Relaxed crystal structures

Ba3OsN3 (P63/m), relaxed in r2SCAN:
{"group": "P6_3/m", "cell": {"a": 8.165, "c": 5.636}, "sites": [["Ba", "6h", 0.3632, 0.1015, 0.25], ["Os", "2c", "1/3", "2/3", 0.25], ["N", "6h", 0.1161, 0.6832, 0.25]]}

BaSiN2 (Cmce), relaxed in r2SCAN:
{"group": "Cmce", "cell": {"a": 5.612, "b": 11.445, "c": 7.595}, "sites": [["Ba", "8f", 0, 0.3362, 0.0639], ["Si", "8f", 0, 0.0487, 0.1402], ["N", "8e", 0.25, 0.0956, 0.25], ["N", "8f", 0, 0.3988, 0.4202]]}

BaZrN2 (P4/nmm), relaxed in r2SCAN:
{"group": "P4/nmm", "origin": 2, "cell": {"a": 4.17, "c": 8.401}, "sites": [["Ba", "2c", 0.25, 0.25, 0.8481], ["Zr", "2c", 0.25, 0.25, 0.4123], ["N", "2b", 0.75, 0.25, 0.5], ["N", "2c", 0.25, 0.25, 0.1753]]}

BaGeN2 (Cmce), relaxed in r2SCAN:
{"group": "Cmce", "cell": {"a": 5.807, "b": 11.863, "c": 7.703}, "sites": [["Ba", "8f", 0, 0.3285, 0.0713], ["Ge", "8f", 0, 0.0554, 0.1453], ["N", "8e", 0.25, 0.1225, 0.25], ["N", "8f", 0, 0.3995, 0.4067]]}

Ba2NbN3 (Cmc21), relaxed in r2SCAN:
{"group": "Cmc2_1", "cell": {"a": 12.103, "b": 6.768, "c": 6.183}, "sites": [["Ba", "8b", 0.154, 0.2838, 0], ["Nb", "4a", 0, 0.1785, 0.4916], ["N", "8b", 0.1342, 0.328, 0.468], ["N", "4a", 0, 0.0253, 0.7631]]}

Ba2PN3 (Cmcm), relaxed in r2SCAN:
{"group": "Cmcm", "cell": {"a": 12.146, "b": 6.191, "c": 5.508}, "sites": [["Ba", "8g", 0.1491, 0.267, 0.25], ["P", "4c", 0, 0.8328, 0.25], ["N", "4a", 0, 0, 0], ["N", "8g", 0.1165, 0.7048, 0.25]]}

Ca2PN3 (Cmc21), relaxed in r2SCAN:
{"group": "Cmc2_1", "cell": {"a": 10.819, "b": 6.142, "c": 4.967}, "sites": [["Ca", "8b", 0.1573, 0.3207, 0], ["P", "4a", 0, 0.1541, 0.5371], ["N", "8b", 0.1285, 0.2906, 0.4909], ["N", "4a", 0, 0.08, 0.8658]]}

Ba2TaN3 (Cmc21), relaxed in r2SCAN:
{"group": "Cmc2_1", "cell": {"a": 12.108, "b": 6.78, "c": 6.176}, "sites": [["Ba", "8b", 0.1543, 0.2863, 0], ["Ta", "4a", 0, 0.1765, 0.4923], ["N", "8b", 0.1344, 0.3263, 0.4717], ["N", "4a", 0, 0.022, 0.7609]]}

Ba2ZnN2 (I4/mmm), relaxed in r2SCAN:
{"group": "I4/mmm", "cell": {"a": 4.175, "c": 12.907}, "sites": [["Ba", "4e", 0, 0, 0.3444], ["Zn", "2a", 0, 0, 0], ["N", "4e", 0, 0, 0.1409]]}

BaGeN2 (I-42d), relaxed in r2SCAN:
{"group": "I-42d", "cell": {"a": 5.818, "c": 7.453}, "sites": [["Ba", "4b", 0, 0, 0.5], ["Ge", "4a", 0, 0, 0], ["N", "8d", 0.1279, 0.25, 0.125]]}

BaHfN2 (P4/nmm), relaxed in r2SCAN:
{"group": "P4/nmm", "origin": 2, "cell": {"a": 4.132, "c": 8.395}, "sites": [["Ba", "2c", 0.25, 0.25, 0.8486], ["Hf", "2c", 0.25, 0.25, 0.4145], ["N", "2b", 0.75, 0.25, 0.5], ["N", "2c", 0.25, 0.25, 0.179]]}
